Relaxed structures: P-6m2 WC(10-10) on I-4 Cu2ZnSnSe4(100)

8 cells of WC(10-10) on 1 of Cu2ZnSnSe4(100), with [1-210] along [010]; the film is strained by +0.0% and −2.3% in the plane and +0.7% along its normal. The learned potential PET-MAD placed the film on the substrate, for up to three pairs of terminations. DFT then relaxed up to 6 Å on each side of the interface, with the rest of the substrate held and the rest of the film rigid, and the same atoms of each slab alone.

The interface (40 C, 16 Cu, 32 Se, 8 Sn, 40 W and 8 Zn atoms), relaxed in r2SCAN+rVV10:
144
Lattice="5.6784 0 0 0 11.3305 0 0 0 48" pbc="T T F"
Se 0.955 10.595 6.805
Se 4.841 0.908 6.932
Sn 0.591 3.031 8.015
Zn 2.81 0.097 8.317
Cu 0.47 9.152 8.535
Cu 2.75 5.533 9.178
Se 1.232 7.155 9.601
Se 4.369 4.069 9.711
Se 4.255 9.961 9.687
Se 1.506 1.418 9.885
Zn 5.605 5.606 11.13
Cu 5.67 11.322 11.1
Cu 2.875 2.86 11.177
Sn 2.828 8.493 11.188
Se 4.205 1.359 12.479
Se 1.518 4.307 12.524
Se 1.321 9.972 12.631
Se 4.312 7.024 12.675
Zn 2.839 0 13.997
Sn 0 2.833 13.997
Cu 2.839 5.665 13.997
Cu 0 8.498 13.997
Se 1.366 7.024 15.319
Se 4.357 9.972 15.363
Se 1.473 1.359 15.515
Se 4.161 4.307 15.47
Cu 0 0 16.836
Cu 2.839 2.833 16.836
Zn 0 5.665 16.836
Sn 2.839 8.498 16.836
Se 4.205 1.359 18.158
Se 1.518 4.307 18.203
Se 1.321 9.972 18.309
Se 4.312 7.024 18.354
Zn 2.839 0 19.675
Sn 0 2.833 19.675
Cu 2.839 5.665 19.675
Cu 0 8.498 19.675
Se 1.366 7.024 20.997
Se 4.357 9.972 21.042
Se 4.161 4.307 21.148
Se 1.473 1.359 21.193
Cu 0 0 22.515
Cu 2.839 2.833 22.515
Zn 0 5.665 22.515
Sn 2.839 8.498 22.515
Se 4.205 1.359 23.836
Se 1.518 4.307 23.881
Se 4.347 7.063 24.014
Se 1.401 10.088 23.991
Cu 2.928 5.601 25.323
Cu 5.537 8.738 25.265
Sn 0.124 2.698 25.373
Zn 2.94 0.079 25.485
Se 1.474 7.262 26.294
Se 4.119 4.062 26.759
Se 4.402 10.086 26.875
Se 1.52 1.296 27.102
Zn 5.607 5.863 27.396
Sn 2.063 9.077 28.245
Cu 3.118 2.56 28.738
Se 1.457 4.473 28.683
Se 4.1 7.264 28.678
Cu 0.265 10.902 28.675
C 4.618 2.38 30.315
C 1.809 8.099 30.322
C 4.675 10.868 30.349
C 1.862 2.369 30.436
C 1.838 5.211 30.393
C 4.652 8.034 30.362
C 1.792 10.882 30.352
C 4.686 5.241 30.523
W 0.393 0.981 31.074
W 3.246 0.977 31.081
W 0.402 3.796 31.071
W 3.274 3.801 31.146
W 0.422 6.649 31.122
W 3.253 6.649 31.104
W 0.392 9.498 31.102
W 3.231 9.507 31.105
C 0.397 2.397 32.775
C 3.245 2.394 32.799
C 0.404 5.229 32.795
C 3.24 5.23 32.811
C 0.399 8.06 32.785
C 3.236 8.062 32.784
C 0.401 10.901 32.783
C 3.24 10.897 32.784
W 1.819 0.981 33.629
W 4.663 0.982 33.632
W 1.816 3.813 33.639
W 4.659 3.812 33.642
W 1.819 6.647 33.638
W 4.659 6.649 33.64
W 1.821 9.481 33.636
W 4.66 9.481 33.63
C 1.822 2.397 35.316
C 4.661 2.397 35.316
C 1.822 5.23 35.316
C 4.661 5.23 35.316
C 1.822 8.063 35.316
C 4.661 8.063 35.316
C 1.822 10.895 35.316
C 4.661 10.895 35.316
W 0.4 0.982 36.168
W 3.239 0.982 36.168
W 0.4 3.815 36.168
W 3.239 3.815 36.168
W 0.4 6.648 36.168
W 3.239 6.648 36.168
W 0.4 9.48 36.168
W 3.239 9.48 36.168
C 0.398 2.397 37.847
C 3.237 2.397 37.847
C 0.398 5.23 37.847
C 3.237 5.23 37.847
C 0.398 8.062 37.847
C 3.237 8.062 37.847
C 0.398 10.895 37.847
C 3.237 10.895 37.847
W 1.817 0.983 38.711
W 4.656 0.983 38.711
W 1.817 3.815 38.711
W 4.656 3.815 38.711
W 1.817 6.648 38.711
W 4.656 6.648 38.711
W 1.817 9.481 38.711
W 4.656 9.481 38.711
C 1.813 2.397 40.414
C 4.652 2.397 40.414
C 1.813 5.23 40.414
C 4.652 5.23 40.414
C 1.813 8.062 40.414
C 4.652 8.062 40.414
C 1.813 10.895 40.414
C 4.652 10.895 40.414
W 0.394 0.982 41.168
W 3.233 0.982 41.168
W 0.394 3.814 41.168
W 3.233 3.814 41.168
W 0.394 6.647 41.168
W 3.233 6.647 41.168
W 0.394 9.48 41.168
W 3.233 9.48 41.168

The strained slab of P-6m2 WC(10-10) alone (40 C and 40 W atoms), relaxed in r2SCAN+rVV10:
80
Lattice="5.6784 0 0 0 11.3305 0 0 0 24" pbc="T T F"
C 1.845 2.425 6.646
C 4.684 2.425 6.646
C 1.845 5.258 6.646
C 4.684 5.258 6.646
C 1.845 8.091 6.646
C 4.684 8.091 6.646
C 1.845 10.923 6.646
C 4.684 10.923 6.646
W 0.425 1.009 7.266
W 3.264 1.009 7.266
W 0.425 3.842 7.266
W 3.264 3.842 7.266
W 0.425 6.675 7.266
W 3.264 6.674 7.266
W 0.425 9.507 7.266
W 3.264 9.507 7.266
C 0.424 2.425 8.984
C 3.264 2.425 8.984
C 0.424 5.258 8.984
C 3.264 5.258 8.984
C 0.424 8.091 8.984
C 3.264 8.091 8.984
C 0.424 10.923 8.984
C 3.264 10.923 8.984
W 1.844 1.009 9.82
W 4.684 1.009 9.82
W 1.844 3.842 9.82
W 4.684 3.842 9.82
W 1.844 6.674 9.82
W 4.683 6.674 9.82
W 1.844 9.507 9.82
W 4.683 9.507 9.82
C 1.845 2.425 11.504
C 4.685 2.425 11.504
C 1.845 5.258 11.504
C 4.685 5.258 11.504
C 1.845 8.09 11.504
C 4.685 8.09 11.504
C 1.845 10.923 11.504
C 4.685 10.923 11.504
W 0.423 1.01 12.356
W 3.262 1.01 12.356
W 0.423 3.843 12.356
W 3.262 3.843 12.356
W 0.423 6.675 12.356
W 3.262 6.675 12.356
W 0.423 9.508 12.356
W 3.262 9.508 12.356
C 0.421 2.425 14.035
C 3.26 2.425 14.035
C 0.421 5.257 14.035
C 3.26 5.257 14.035
C 0.421 8.09 14.035
C 3.26 8.09 14.035
C 0.421 10.923 14.035
C 3.26 10.923 14.035
W 1.84 1.01 14.899
W 4.68 1.01 14.899
W 1.84 3.843 14.899
W 4.68 3.843 14.899
W 1.84 6.676 14.899
W 4.68 6.676 14.899
W 1.84 9.508 14.899
W 4.68 9.508 14.899
C 1.836 2.425 16.602
C 4.675 2.425 16.602
C 1.836 5.257 16.602
C 4.675 5.257 16.602
C 1.836 8.09 16.602
C 4.675 8.09 16.602
C 1.836 10.922 16.602
C 4.675 10.922 16.602
W 0.417 1.01 17.356
W 3.256 1.01 17.356
W 0.417 3.842 17.356
W 3.256 3.842 17.356
W 0.417 6.675 17.356
W 3.256 6.675 17.356
W 0.417 9.507 17.356
W 3.256 9.507 17.356

The interface (40 C, 16 Cu, 32 Se, 8 Sn, 40 W and 8 Zn atoms), relaxed in r2SCAN+rVV10:
144
Lattice="5.6784 0 0 0 11.3305 0 0 0 48" pbc="T T F"
Se 1.311 4.441 6.681
Se 4.395 1.289 6.758
Sn 0.035 2.936 8.144
Zn 3.072 0.709 8.529
Cu 2.566 5.009 8.471
Cu 0.001 8.505 9.38
Se 1.52 6.89 9.677
Se 4.139 10.083 9.721
Se 1.338 1.431 9.913
Se 4.228 4.235 9.881
Cu 2.819 2.809 11.214
Zn 5.675 5.664 11.221
Cu 5.63 11.252 11.215
Sn 2.82 8.485 11.256
Se 4.205 1.359 12.563
Se 1.518 4.307 12.607
Se 1.321 9.972 12.714
Se 4.312 7.024 12.759
Zn 2.839 0 14.08
Sn 0 2.833 14.08
Cu 2.839 5.665 14.08
Cu 0 8.498 14.08
Se 1.366 7.024 15.402
Se 4.357 9.972 15.447
Se 1.473 1.359 15.598
Se 4.161 4.307 15.553
Cu 0 0 16.919
Cu 2.839 2.833 16.919
Zn 0 5.665 16.919
Sn 2.839 8.498 16.919
Se 4.205 1.359 18.241
Se 1.518 4.307 18.286
Se 4.312 7.024 18.437
Se 1.321 9.972 18.392
Zn 2.839 0 19.759
Sn 0 2.833 19.759
Cu 2.839 5.665 19.759
Cu 0 8.498 19.759
Se 1.366 7.024 21.08
Se 4.357 9.972 21.125
Se 4.161 4.307 21.232
Se 1.473 1.359 21.276
Cu 0 0 22.598
Cu 2.839 2.833 22.598
Zn 0 5.665 22.598
Sn 2.839 8.498 22.598
Se 4.205 1.359 23.919
Se 1.518 4.307 23.964
Se 4.228 6.892 24.078
Se 1.278 9.933 24.068
Cu 5.658 8.322 25.318
Sn 5.601 2.908 25.443
Zn 2.9 11.266 25.408
Cu 2.964 5.471 25.59
Se 4.089 9.561 26.633
Se 1.327 6.876 26.705
Se 1.565 1.492 26.869
Se 4.221 4.198 27.242
Cu 0.097 11.027 27.263
Sn 1.471 9.123 28.237
Zn 0.535 5.438 28.442
Se 4.298 0.804 28.798
Cu 2.662 2.696 28.846
Se 3.912 7.141 28.956
C 1.129 2.832 30.443
C 1.056 5.635 30.376
C 1.088 8.504 30.396
C 3.934 0 30.498
C 3.898 2.853 30.534
C 3.913 5.716 30.51
C 3.922 8.442 30.486
C 1.103 11.276 30.546
W 2.483 1.406 31.246
W 5.361 1.417 31.18
W 2.488 4.229 31.187
W 5.353 4.231 31.172
W 2.465 7.066 31.224
W 5.365 7.069 31.229
W 2.483 9.913 31.214
W 5.367 9.907 31.214
C 2.506 2.822 32.904
C 5.348 2.823 32.876
C 2.5 5.66 32.888
C 5.341 5.656 32.885
C 2.505 8.478 32.889
C 5.346 8.48 32.888
C 2.509 11.316 32.906
C 5.351 11.319 32.889
W 1.09 1.405 33.745
W 3.933 1.405 33.739
W 1.083 4.237 33.733
W 3.926 4.238 33.731
W 1.085 7.069 33.748
W 3.924 7.066 33.745
W 1.088 9.9 33.739
W 3.929 9.899 33.742
C 1.088 2.819 35.42
C 3.927 2.819 35.42
C 1.088 5.652 35.42
C 3.927 5.652 35.42
C 1.088 8.484 35.42
C 3.927 8.484 35.42
C 1.088 11.317 35.42
C 3.927 11.317 35.42
W 2.504 1.404 36.272
W 5.343 1.404 36.272
W 2.504 4.237 36.272
W 5.343 4.237 36.272
W 2.504 7.069 36.272
W 5.343 7.069 36.272
W 2.504 9.902 36.272
W 5.343 9.902 36.272
C 2.502 2.819 37.951
C 5.341 2.819 37.951
C 2.502 5.651 37.951
C 5.341 5.651 37.951
C 2.502 8.484 37.951
C 5.341 8.484 37.951
C 2.502 11.317 37.951
C 5.341 11.317 37.951
W 1.083 1.405 38.815
W 3.922 1.405 38.815
W 1.083 4.237 38.815
W 3.922 4.237 38.815
W 1.083 7.07 38.815
W 3.922 7.07 38.815
W 1.083 9.902 38.815
W 3.922 9.902 38.815
C 1.078 2.819 40.518
C 3.918 2.819 40.518
C 1.078 5.651 40.518
C 3.918 5.651 40.518
C 1.078 8.484 40.518
C 3.918 8.484 40.518
C 1.078 11.317 40.518
C 3.918 11.317 40.518
W 2.498 1.403 41.272
W 5.338 1.403 41.272
W 2.498 4.236 41.272
W 5.338 4.236 41.272
W 2.498 7.069 41.272
W 5.338 7.069 41.272
W 2.498 9.901 41.272
W 5.338 9.901 41.272
